Relaxed structures from a DFT study of interstitial N in Al2O3 (R-3c)

They can include metastable forms and reference structures, such as a clean host or a free molecule. Learned potentials proposed many of the starting structures, and made any amorphous part.

A periodic cell (Al76NO114, net moment 1 μB), relaxed in HSE06:
191
Lattice="4.7529 10.9763 -4.3267 7.1293 -9.6043 -4.3267 -11.8822 -1.372 -4.3267" pbc="T T T"
O -0.718 -1.472 -11.899
O 1.676 0.138 -11.901
O -0.926 1.375 -11.901
Al 0.01 0.012 -11.064
Al 0.001 -2.728 -10.583
Al -2.375 1.37 -10.579
Al 2.371 1.368 -10.524
O -1.659 -5.355 -9.747
O -3.833 -4.106 -9.724
O 0.92 -4.097 -9.741
O 3.106 -2.889 -9.711
O -1.648 -2.842 -9.738
O 5.507 -1.388 -9.654
O -4.024 -1.258 -9.729
O 0.74 -1.252 -9.74
O -1.449 0.003 -9.737
O 3.335 -0.04 -9.734
O 5.494 1.199 -9.721
O -4.024 1.259 -9.742
O 0.728 1.262 -9.728
O -1.647 2.852 -9.737
O 3.084 2.877 -9.702
O -3.833 4.112 -9.742
O 0.913 4.127 -9.733
O -1.653 5.372 -9.73
Al -4.759 -5.476 -8.891
Al -0.015 -5.425 -8.901
Al -2.374 -1.363 -8.892
Al 2.383 -1.389 -8.888
Al 7.169 -1.402 -8.857
Al -4.754 2.744 -8.904
Al 4.754 2.725 -8.905
Al 0.003 2.751 -8.89
Al -2.373 6.84 -8.874
Al -4.801 -8.202 -8.415
Al -2.388 -4.1 -8.41
Al 2.383 -4.122 -8.406
Al -4.755 0.002 -8.412
Al 0.003 -0.001 -8.413
Al 4.755 -0.009 -8.35
Al 9.515 0.002 -8.411
Al -2.372 4.09 -8.414
Al 2.384 4.115 -8.412
Al -4.728 8.242 -8.399
O -3.178 -8.293 -7.588
O -5.504 -6.728 -7.572
O -0.744 -6.667 -7.596
O -3.311 -5.471 -7.571
O 1.454 -5.483 -7.572
O -5.49 -4.215 -7.559
O -0.731 -4.192 -7.581
O 4.028 -4.235 -7.561
O -3.11 -2.623 -7.567
O 1.651 -2.632 -7.568
O -5.679 -1.366 -7.568
O -0.92 -1.365 -7.573
O 3.835 -1.383 -7.551
O 8.595 -1.372 -7.56
O -3.106 -0.11 -7.573
O 1.656 -0.113 -7.577
O 6.408 -0.126 -7.552
O -5.481 1.501 -7.597
O -0.727 1.479 -7.572
O 4.022 1.48 -7.57
O 8.78 1.482 -7.569
O -3.297 2.729 -7.576
O 1.455 2.741 -7.571
O 6.207 2.733 -7.581
O -5.48 4.008 -7.582
O -0.722 3.991 -7.57
O 4.033 4 -7.572
O 8.773 4.002 -7.574
O -3.103 5.527 -7.554
O -7.852 5.609 -7.575
O 1.664 5.592 -7.57
O -0.902 6.819 -7.563
O -5.669 6.867 -7.571
N -1.038 -9.265 -7.522
O 6.42 -2.653 -7.543
O -3.099 7.957 -7.507
Al -7.138 1.384 -6.785
Al -7.142 -6.858 -6.728
Al 2.369 -6.872 -6.735
Al -2.394 -6.846 -6.74
Al 4.76 -2.755 -6.714
Al -4.763 -2.731 -6.721
Al 0.001 -2.732 -6.728
Al 9.513 -2.736 -6.727
Al -2.376 1.365 -6.729
Al 2.372 1.37 -6.728
Al 7.134 1.371 -6.725
Al -4.765 5.48 -6.732
Al 0.026 5.467 -6.727
Al 4.76 5.484 -6.737
Al -2.225 9.331 -6.574
Al -0.003 -5.48 -6.257
Al -4.746 2.744 -6.262
Al -0.002 2.736 -6.252
Al 4.754 2.746 -6.255
Al -9.525 2.772 -6.277
Al 2.39 6.858 -6.251
Al 2.39 -9.628 -6.244
Al -4.762 -5.481 -6.246
Al 4.743 -5.487 -6.243
Al -2.38 -1.374 -6.249
Al 2.379 -1.376 -6.243
Al 7.128 -1.372 -6.228
Al -7.136 -1.344 -6.224
Al -2.384 6.735 -6.235
Al 7.132 6.869 -6.247
O -6.364 0.185 -5.486
O -8.602 1.406 -5.486
O 3.095 -8.13 -5.411
O 0.912 -6.875 -5.424
O 5.654 -6.856 -5.405
O -1.648 -5.592 -5.415
O 3.095 -5.606 -5.408
O 7.838 -5.585 -5.424
O -8.773 -3.998 -5.399
O -4.023 -4.003 -5.403
O 0.728 -4.003 -5.41
O 5.473 -4.003 -5.399
O -6.217 -2.728 -5.376
O -1.453 -2.741 -5.408
O 3.295 -2.747 -5.399
O -8.822 -1.457 -5.435
O -4.026 -1.485 -5.406
O 0.728 -1.483 -5.409
O 5.477 -1.483 -5.397
O -1.651 0.106 -5.411
O 3.102 0.11 -5.409
O -3.833 1.371 -5.409
O 0.919 1.367 -5.414
O 5.672 1.372 -5.411
O -1.649 2.621 -5.408
O 3.104 2.63 -5.417
O -6.408 2.696 -5.437
O -4.029 4.215 -5.4
O 0.736 4.217 -5.411
O 5.485 4.23 -5.421
O -1.441 5.439 -5.392
O 3.305 5.49 -5.417
O 0.743 6.731 -5.4
O 5.486 6.752 -5.41
O 3.115 8.342 -5.406
O 0.94 9.591 -5.378
Al 4.743 -8.238 -4.568
Al -2.362 -4.12 -4.568
Al 2.373 -4.119 -4.564
Al -4.759 -0.006 -4.563
Al -0.004 -0.001 -4.57
Al 4.748 0.002 -4.555
Al -9.589 0.078 -4.628
Al -2.382 4.089 -4.555
Al 2.385 4.116 -4.582
Al 4.764 8.239 -4.569
Al -7.102 1.522 -4.179
Al 2.371 -6.864 -4.09
Al -4.721 -2.778 -4.079
Al 0.003 -2.745 -4.086
Al 4.744 -2.737 -4.073
Al -2.381 1.364 -4.089
Al 2.367 1.373 -4.093
Al 0.001 5.472 -4.079
Al 4.757 5.501 -4.099
O -7.517 -0.72 -3.592
O 1.65 -5.378 -3.251
O 1.444 0.003 -3.253
O -5.49 1.25 -3.263
O -0.735 1.259 -3.252
O 4.017 1.264 -3.263
O 1.636 2.862 -3.263
O 3.83 4.132 -3.276
O -0.906 -4.122 -3.249
O 3.825 -4.113 -3.24
O -3.074 -2.876 -3.243
O 1.648 -2.852 -3.241
O -5.346 -1.351 -3.155
O -0.73 -1.263 -3.246
O 4.022 -1.253 -3.234
O -3.287 0.003 -3.239
O -3.11 2.848 -3.243
O -0.928 4.107 -3.241
O 1.651 5.383 -3.249
Al -2.376 -1.38 -2.401
Al 2.371 -1.362 -2.4
Al -0.011 2.744 -2.414
Al -0.012 -0.007 -1.935
O 0.918 -1.365 -1.08
O -1.65 -0.112 -1.082
O 0.684 1.497 -1.105

A periodic cell (Al76NO114, charge -1), relaxed in HSE06:
191
Lattice="4.7529 10.9763 -4.3267 7.1293 -9.6043 -4.3267 -11.8822 -1.372 -4.3267" pbc="T T T"
O -0.727 -1.48 -11.903
O 1.644 0.102 -11.9
O -0.934 1.368 -11.896
Al 0.001 0.003 -11.057
Al 0.004 -2.742 -10.576
Al -2.371 1.372 -10.58
Al 2.366 1.376 -10.576
O -1.648 -5.286 -9.739
O -3.84 -4.099 -9.729
O 0.921 -4.118 -9.736
O 3.101 -2.858 -9.735
O -1.647 -2.821 -9.742
O -4.01 -1.264 -9.747
O 0.728 -1.265 -9.736
O 5.479 -1.262 -9.739
O -1.455 0.003 -9.735
O 3.293 -0.003 -9.727
O 0.722 1.242 -9.707
O -4.013 1.259 -9.743
O 5.482 1.26 -9.73
O -1.644 2.854 -9.733
O 3.106 2.859 -9.719
O -3.83 4.103 -9.737
O 0.915 4.137 -9.701
O -1.651 5.374 -9.732
Al -4.769 -5.475 -8.889
Al -0.006 -5.5 -8.899
Al -2.37 -1.364 -8.892
Al 2.374 -1.372 -8.895
Al 7.127 -1.367 -8.9
Al -4.747 2.734 -8.897
Al 0.004 2.743 -8.888
Al 4.753 2.747 -8.892
Al -2.379 6.859 -8.898
Al -4.747 -8.227 -8.398
Al -2.37 -4.106 -8.411
Al 2.371 -4.116 -8.416
Al -4.744 -0.023 -8.431
Al 0.002 0.004 -8.411
Al 4.748 0 -8.417
Al 9.509 0.005 -8.42
Al -2.374 4.114 -8.412
Al 2.376 4.121 -8.405
Al -4.75 8.218 -8.41
O -5.492 -6.742 -7.563
O -3.297 -5.49 -7.572
O 1.462 -5.48 -7.57
O -5.482 -4.233 -7.572
O -0.725 -4.206 -7.566
O 4.017 -4.226 -7.574
O -3.093 -2.631 -7.566
O 1.646 -2.632 -7.571
O 6.401 -2.632 -7.578
O -5.631 -1.407 -7.593
O -0.918 -1.364 -7.566
O 3.834 -1.381 -7.581
O 8.585 -1.362 -7.579
O -3.098 -0.111 -7.574
O 1.645 -0.118 -7.575
O 6.404 -0.116 -7.584
O -5.457 1.474 -7.598
O -0.729 1.486 -7.565
O 4.025 1.484 -7.572
O 8.776 1.483 -7.581
O -3.293 2.743 -7.57
O 1.457 2.744 -7.563
O 6.211 2.748 -7.581
O -5.477 4.001 -7.578
O -0.731 4.004 -7.567
O 4.025 4.006 -7.565
O 8.774 4.004 -7.572
O -7.855 5.609 -7.577
O -3.103 5.591 -7.568
O 1.65 5.608 -7.561
O -5.674 6.854 -7.57
O -0.919 6.859 -7.575
O -3.102 8.1 -7.56
O -0.919 -9.634 -7.548
O -0.703 -6.697 -7.496
O -3.203 -8.355 -7.428
Al -7.101 1.326 -6.811
Al -7.131 -6.864 -6.728
Al -2.385 -6.867 -6.72
Al 2.371 -6.855 -6.731
Al -4.746 -2.749 -6.731
Al -0.002 -2.738 -6.727
Al 4.751 -2.749 -6.736
Al 9.512 -2.711 -6.726
Al -2.374 1.373 -6.728
Al 2.375 1.361 -6.716
Al 7.133 1.374 -6.745
Al -4.753 5.482 -6.73
Al -0.002 5.49 -6.731
Al 4.748 5.486 -6.724
Al -2.38 9.596 -6.728
Al 2.372 -9.602 -6.254
Al -7.132 -1.37 -6.282
Al 2.371 -1.378 -6.257
Al 7.136 -1.371 -6.261
Al 4.755 2.737 -6.253
Al -2.38 6.857 -6.253
Al -4.754 -5.492 -6.246
Al -0.007 -5.477 -6.239
Al 4.747 -5.488 -6.249
Al -2.374 -1.369 -6.246
Al -4.751 2.744 -6.248
Al 0.006 2.746 -6.243
Al -9.545 2.823 -6.215
Al 7.125 6.843 -6.248
Al 2.374 6.861 -6.247
O -8.638 0.692 -6.115
O 5.711 1.356 -5.463
O 3.103 -8.12 -5.411
O 0.926 -6.853 -5.398
O 5.655 -6.861 -5.41
O -1.654 -5.589 -5.387
O 3.1 -5.598 -5.408
O 7.781 -5.564 -5.426
O -8.783 -4.053 -5.4
O -4.024 -4.004 -5.409
O 0.727 -4 -5.401
O 5.464 -4.001 -5.407
O -6.204 -2.747 -5.413
O -1.455 -2.738 -5.4
O 3.292 -2.749 -5.413
O -8.762 -1.596 -5.378
O -4.018 -1.483 -5.403
O 0.728 -1.483 -5.403
O 5.487 -1.503 -5.432
O -6.381 0.107 -5.425
O -1.644 0.114 -5.404
O 3.1 0.091 -5.448
O -3.826 1.372 -5.411
O 0.925 1.37 -5.41
O -6.381 2.636 -5.422
O -1.646 2.635 -5.404
O 3.108 2.635 -5.408
O -4.021 4.229 -5.412
O 0.722 4.249 -5.421
O 5.482 4.22 -5.407
O -1.46 5.494 -5.409
O 3.293 5.489 -5.404
O 5.476 6.74 -5.406
O 0.725 6.758 -5.41
O 3.102 8.345 -5.41
O 0.921 9.607 -5.414
N -8.751 1.673 -5.026
Al 4.752 -8.23 -4.57
Al -2.379 -4.111 -4.56
Al 2.374 -4.115 -4.565
Al -9.492 -0.013 -4.59
Al -4.761 0.003 -4.574
Al 0.014 0.01 -4.561
Al 4.77 -0.033 -4.639
Al -2.378 4.119 -4.566
Al 2.366 4.117 -4.557
Al 4.751 8.229 -4.567
Al 2.375 -6.859 -4.09
Al 4.746 -2.759 -4.085
Al -4.757 -2.74 -4.091
Al 0 -2.74 -4.082
Al -7.15 1.399 -4.052
Al -2.375 1.372 -4.085
Al -0.002 5.492 -4.088
Al 4.748 5.483 -4.08
Al 2.412 1.395 -4.045
O 4.162 1.17 -3.457
O 4.029 -1.296 -3.251
O 1.572 2.912 -3.317
O -0.942 4.127 -3.252
O 1.644 -5.379 -3.241
O -0.92 -4.111 -3.237
O 3.826 -4.129 -3.248
O -3.105 -2.851 -3.246
O 1.647 -2.861 -3.243
O -5.481 -1.262 -3.243
O -0.721 -1.254 -3.243
O -3.299 0.003 -3.246
O 1.476 0.01 -3.231
O -5.485 1.263 -3.24
O -0.728 1.261 -3.241
O -3.111 2.855 -3.247
O 3.828 4.121 -3.241
O 1.646 5.411 -3.239
Al -2.375 -1.367 -2.407
Al 2.389 -1.39 -2.391
Al -0.01 2.759 -2.403
Al 0.008 0.007 -1.915
O 0.912 -1.384 -1.084
O -1.65 -0.112 -1.084
O 0.708 1.493 -1.063

A periodic cell (Al76NO114, charge -3), relaxed in HSE06:
191
Lattice="4.7529 10.9763 -4.3267 7.1293 -9.6043 -4.3267 -11.8822 -1.372 -4.3267" pbc="T T T"
O -0.736 -1.485 -11.878
O 1.652 0.12 -11.899
O -0.905 1.377 -11.896
Al 0.026 0.006 -11.058
Al 0.002 -2.74 -10.572
Al -2.375 1.367 -10.578
Al 2.403 1.445 -10.503
O -3.988 -1.256 -9.759
O -3.837 4.094 -9.751
O -1.655 -5.356 -9.735
O -3.835 -4.116 -9.72
O 0.915 -4.114 -9.729
O 3.097 -2.865 -9.73
O -1.646 -2.849 -9.729
O 0.73 -1.255 -9.73
O 5.495 -1.298 -9.708
O -1.446 0.006 -9.733
O 3.298 -0.027 -9.743
O -3.999 1.254 -9.727
O 0.723 1.277 -9.717
O -1.651 2.859 -9.737
O 0.815 4.195 -9.719
O -1.687 5.388 -9.745
O 5.778 1.181 -9.453
O 2.835 3.011 -9.528
Al 4.65 2.616 -9.161
Al -4.756 -5.493 -8.884
Al -0.003 -5.522 -8.9
Al -2.38 -1.363 -8.892
Al 2.389 -1.367 -8.897
Al 7.13 -1.375 -8.877
Al -4.759 2.735 -8.909
Al -0.002 2.777 -8.883
Al -2.417 6.86 -8.89
Al -4.797 8.233 -8.466
Al -4.713 -8.238 -8.407
Al -2.378 -4.109 -8.402
Al 2.368 -4.12 -8.418
Al -4.771 0.007 -8.411
Al 0.001 0.015 -8.414
Al 4.807 -0.022 -8.446
Al 9.511 -0.008 -8.406
Al -2.387 4.117 -8.417
Al 2.359 4.17 -8.293
Al -0.098 -8.333 -8.112
O -5.604 -1.421 -7.699
O -5.484 -6.756 -7.582
O -3.315 -5.472 -7.562
O 1.452 -5.488 -7.565
O -5.498 -4.232 -7.563
O -0.728 -4.207 -7.575
O 4.026 -4.232 -7.578
O 6.412 -2.665 -7.557
O -3.102 -2.629 -7.564
O 1.646 -2.63 -7.581
O -0.918 -1.362 -7.575
O 3.833 -1.375 -7.574
O 8.602 -1.39 -7.567
O -3.101 -0.103 -7.567
O 1.648 -0.105 -7.57
O -0.736 1.491 -7.571
O 4.007 1.487 -7.63
O 8.789 1.482 -7.577
O -5.464 1.551 -7.64
O -3.284 2.756 -7.57
O -5.471 4.033 -7.584
O -0.749 4.017 -7.56
O 8.783 3.998 -7.579
O -7.857 5.593 -7.568
O -3.108 5.576 -7.568
O -5.689 6.857 -7.57
O -0.929 6.862 -7.574
O -3.145 8.047 -7.574
O -3.052 -8.342 -7.549
O -0.773 -6.692 -7.547
O 6.425 -0.177 -7.504
O 1.409 2.771 -7.506
O 6.245 2.767 -7.493
O 4.006 4.041 -7.523
O 1.616 5.634 -7.543
Al -2.462 9.727 -6.93
Al -7.134 -6.872 -6.741
Al 2.379 -6.868 -6.729
Al -4.809 -2.69 -6.739
Al 0.004 -2.736 -6.74
Al 4.758 -2.743 -6.734
Al 9.509 -2.742 -6.719
Al -7.097 1.382 -6.68
Al -2.376 1.383 -6.729
Al 2.39 1.378 -6.725
Al 7.121 1.361 -6.724
Al -4.751 5.495 -6.733
Al -0.034 5.502 -6.714
Al 4.745 5.485 -6.723
Al -2.435 -6.821 -6.646
O -0.581 -9.036 -6.49
Al 4.751 -5.499 -6.251
Al -2.386 -1.368 -6.256
Al 2.395 -1.367 -6.251
Al -4.76 2.746 -6.259
Al 4.772 2.747 -6.321
Al -9.504 2.762 -6.267
Al 7.12 6.829 -6.26
Al -2.384 6.896 -6.25
Al 2.414 -9.637 -6.218
Al -0.027 -5.483 -6.249
Al -4.798 -5.443 -6.248
Al 7.122 -1.372 -6.224
Al 0.005 2.747 -6.236
Al 2.365 6.864 -6.239
Al -7.256 -1.18 -5.753
O -6.068 0.166 -5.727
O -9.03 -1.643 -5.601
O -8.62 1.44 -5.474
O 3.131 -8.111 -5.412
O 0.893 -6.881 -5.414
O 5.682 -6.863 -5.411
O 3.092 -5.615 -5.419
O 7.857 -5.598 -5.406
O -1.676 -5.535 -5.394
O -8.804 -4.067 -5.424
O -4.057 -3.976 -5.401
O 0.715 -4.013 -5.417
O 5.479 -4.027 -5.406
O 3.278 -2.785 -5.449
O -6.247 -2.709 -5.387
O -1.457 -2.732 -5.411
O -4.002 -1.489 -5.393
O 0.729 -1.494 -5.424
O 5.47 -1.52 -5.42
O -1.636 0.114 -5.416
O 3.113 0.114 -5.408
O -3.774 1.412 -5.403
O 0.919 1.368 -5.412
O 5.661 1.368 -5.409
O -1.627 2.646 -5.397
O 3.113 2.626 -5.418
O -6.386 2.666 -5.426
O -4.024 4.23 -5.406
O 0.725 4.24 -5.397
O 5.475 4.244 -5.412
O -1.463 5.492 -5.408
O 3.279 5.501 -5.397
O 0.722 6.748 -5.397
O 5.471 6.735 -5.416
O 3.104 8.326 -5.401
O 0.979 9.572 -5.397
Al -9.466 -0.036 -4.666
Al 4.763 -8.23 -4.566
Al -2.403 -4.083 -4.567
Al 2.367 -4.142 -4.582
Al -4.728 0.038 -4.584
Al 0.005 -0.002 -4.578
Al -2.379 4.123 -4.568
Al 2.391 4.103 -4.569
Al 4.734 8.204 -4.56
Al 4.766 -0.023 -4.445
Al 2.34 -6.907 -4.077
Al -0.019 -2.756 -4.101
Al 4.743 -2.76 -4.109
Al -4.764 -2.726 -4.079
N -7.764 -0.445 -4.138
Al -2.362 1.38 -4.085
Al 2.397 1.359 -4.08
Al 0.005 5.484 -4.081
Al 4.761 5.474 -4.089
O 1.639 -5.389 -3.257
O 3.821 -4.146 -3.268
O 1.624 -2.896 -3.277
O -0.74 -1.273 -3.262
O 3.985 -1.339 -3.338
O 1.414 -0.027 -3.302
O 1.632 2.855 -3.272
O 3.834 4.125 -3.265
O -0.934 -4.111 -3.24
O -3.103 -2.853 -3.242
O -5.416 -1.26 -3.202
O -3.262 0.007 -3.239
O 4.004 1.248 -3.188
O -5.435 1.263 -3.249
O -0.728 1.259 -3.245
O -3.095 2.863 -3.243
O -0.919 4.113 -3.242
O 1.647 5.378 -3.235
Al 2.385 -1.431 -2.517
Al -2.366 -1.376 -2.398
Al 0.003 2.737 -2.404
Al 0.013 -0.028 -1.929
O 0.828 -1.437 -1.09
O -1.634 -0.112 -1.079
O 0.726 1.483 -1.094

A periodic cell (Al76NO114, net moment 1 μB), relaxed in DD-r2SCAN (32.2% exact exchange):
191
Lattice="4.7188 10.8976 -4.2966 7.0782 -9.5354 -4.2966 -11.797 -1.3622 -4.2966" pbc="T T T"
O -0.72 -1.468 -11.818
O 1.654 0.129 -11.825
O -0.912 1.362 -11.818
Al 0.008 0.005 -10.989
Al -0.003 -2.711 -10.513
Al -2.359 1.359 -10.507
Al 2.338 1.4 -10.413
O -1.642 -5.324 -9.674
O -3.807 -4.084 -9.664
O 0.916 -4.064 -9.675
O 3.085 -2.854 -9.657
O -1.639 -2.825 -9.674
O -3.997 -1.252 -9.669
O 0.729 -1.242 -9.676
O -1.444 0.002 -9.671
O 3.288 -0.021 -9.679
O -3.997 1.248 -9.674
O 5.447 1.219 -9.662
O 0.711 1.26 -9.653
O -1.637 2.83 -9.669
O -3.806 4.075 -9.676
O 0.899 4.102 -9.663
O -1.642 5.33 -9.67
O 5.45 -1.319 -9.646
O 3.037 2.895 -9.576
Al -4.717 -5.447 -8.829
Al -0.01 -5.376 -8.832
Al -2.36 -1.355 -8.834
Al 2.362 -1.37 -8.834
Al 7.093 -1.378 -8.819
Al -4.72 2.72 -8.837
Al -0.005 2.739 -8.82
Al 4.714 2.725 -8.828
Al -2.363 6.785 -8.828
Al -4.727 -8.165 -8.352
Al -2.368 -4.072 -8.354
Al 2.371 -4.084 -8.353
Al -4.721 -0.001 -8.358
Al -0.004 0.005 -8.355
Al 9.439 -0.001 -8.357
Al -2.36 4.064 -8.359
Al -4.712 8.158 -8.364
Al 4.719 0 -8.336
Al 2.359 4.101 -8.333
O -3.097 -8.272 -7.52
O -5.448 -6.696 -7.521
O -0.732 -6.58 -7.535
O -3.281 -5.436 -7.519
O 1.453 -5.43 -7.517
O -5.447 -4.193 -7.514
O 4.004 -4.2 -7.515
O -0.723 -4.143 -7.53
O -3.088 -2.607 -7.519
O 1.641 -2.607 -7.522
O 6.363 -2.624 -7.512
O -5.637 -1.364 -7.523
O -0.916 -1.351 -7.522
O 3.809 -1.365 -7.517
O 8.527 -1.365 -7.517
O -3.086 -0.11 -7.522
O 1.64 -0.106 -7.527
O 6.356 -0.118 -7.518
O -5.44 1.482 -7.534
O -0.727 1.472 -7.517
O 3.992 1.472 -7.519
O 8.715 1.47 -7.521
O -3.273 2.712 -7.523
O 1.436 2.729 -7.504
O 6.162 2.719 -7.524
O -5.441 3.977 -7.523
O -0.724 3.97 -7.516
O 4.002 3.983 -7.5
O 8.715 3.972 -7.522
O -3.082 5.499 -7.509
O -7.801 5.559 -7.521
O 1.64 5.56 -7.51
O -5.635 6.809 -7.523
O -0.903 6.783 -7.518
O -3.086 7.923 -7.494
N -0.87 -9.064 -7.209
Al -7.082 -6.814 -6.686
Al -2.365 -6.787 -6.677
Al 2.368 -6.801 -6.68
Al -4.726 -2.719 -6.681
Al 0.003 -2.703 -6.684
Al 4.724 -2.727 -6.681
Al 9.439 -2.726 -6.682
Al -7.07 1.353 -6.704
Al -2.36 1.357 -6.682
Al 2.355 1.365 -6.679
Al 7.078 1.36 -6.684
Al -4.727 5.443 -6.686
Al 0.011 5.436 -6.677
Al 4.722 5.45 -6.679
Al -2.288 9.339 -6.632
Al 2.362 -9.542 -6.21
Al -4.727 -5.444 -6.207
Al -0.005 -5.427 -6.21
Al 4.723 -5.449 -6.203
Al -7.085 -1.351 -6.202
Al -2.365 -1.362 -6.21
Al 2.363 -1.363 -6.21
Al 7.079 -1.364 -6.203
Al -9.435 2.722 -6.2
Al -4.708 2.729 -6.217
Al -0.002 2.719 -6.203
Al 4.717 2.727 -6.205
Al -2.364 6.725 -6.205
Al 2.363 6.806 -6.204
Al 7.078 6.801 -6.21
O -8.78 -1.517 -5.474
O 3.079 -8.066 -5.371
O 0.904 -6.815 -5.383
O 5.63 -6.812 -5.368
O 3.082 -5.562 -5.371
O 7.802 -5.562 -5.369
O -1.64 -5.533 -5.369
O -8.717 -3.998 -5.374
O -4.001 -3.972 -5.369
O 0.723 -3.97 -5.373
O 5.444 -3.978 -5.368
O -6.18 -2.717 -5.355
O -1.447 -2.717 -5.37
O 3.273 -2.729 -5.376
O -3.998 -1.475 -5.373
O 0.723 -1.471 -5.379
O 5.443 -1.476 -5.376
O -1.639 0.107 -5.374
O 3.082 0.109 -5.376
O -6.31 0.16 -5.427
O -8.516 1.349 -5.356
O -3.799 1.365 -5.375
O 0.912 1.359 -5.372
O 5.63 1.359 -5.374
O -1.635 2.608 -5.368
O 3.081 2.611 -5.368
O -6.355 2.673 -5.386
O -3.996 4.191 -5.365
O 0.727 4.189 -5.365
O 5.442 4.195 -5.368
O -1.436 5.418 -5.361
O 3.274 5.446 -5.363
O 0.728 6.69 -5.365
O 5.442 6.695 -5.373
O 3.08 8.279 -5.369
O 0.916 9.528 -5.363
Al -9.484 -0.041 -4.603
Al 4.717 -8.177 -4.537
Al -2.359 -4.078 -4.533
Al 2.358 -4.088 -4.537
Al -4.717 -0.002 -4.541
Al -0.004 -0.002 -4.541
Al 4.717 -0.008 -4.535
Al -2.36 4.07 -4.526
Al 2.362 4.082 -4.529
Al 4.717 8.168 -4.539
Al 2.358 -6.816 -4.06
Al -4.71 -2.741 -4.059
Al -0.004 -2.728 -4.062
Al 4.718 -2.729 -4.061
Al -2.362 1.357 -4.06
Al 2.353 1.354 -4.063
Al -7.008 1.534 -4.099
Al 0.004 5.438 -4.052
Al 4.719 5.447 -4.058
O -7.792 -0.642 -3.651
O 1.636 -5.344 -3.226
O -0.911 -4.087 -3.219
O 3.802 -4.092 -3.227
O -3.076 -2.844 -3.222
O 1.632 -2.844 -3.231
O -5.393 -1.288 -3.19
O -0.731 -1.259 -3.227
O 3.998 -1.261 -3.24
O -3.268 -0.004 -3.224
O 1.428 -0.011 -3.245
O -0.729 1.248 -3.227
O 3.991 1.249 -3.23
O -5.405 1.27 -3.244
O -3.076 2.834 -3.219
O 1.639 2.826 -3.216
O -0.91 4.08 -3.216
O 3.805 4.082 -3.218
O 1.639 5.332 -3.218
Al -2.365 -1.369 -2.387
Al 2.352 -1.376 -2.413
Al -0.005 2.717 -2.389
Al -0.013 -0.018 -1.925
O 0.897 -1.376 -1.08
O -1.641 -0.114 -1.077
O 0.7 1.464 -1.091
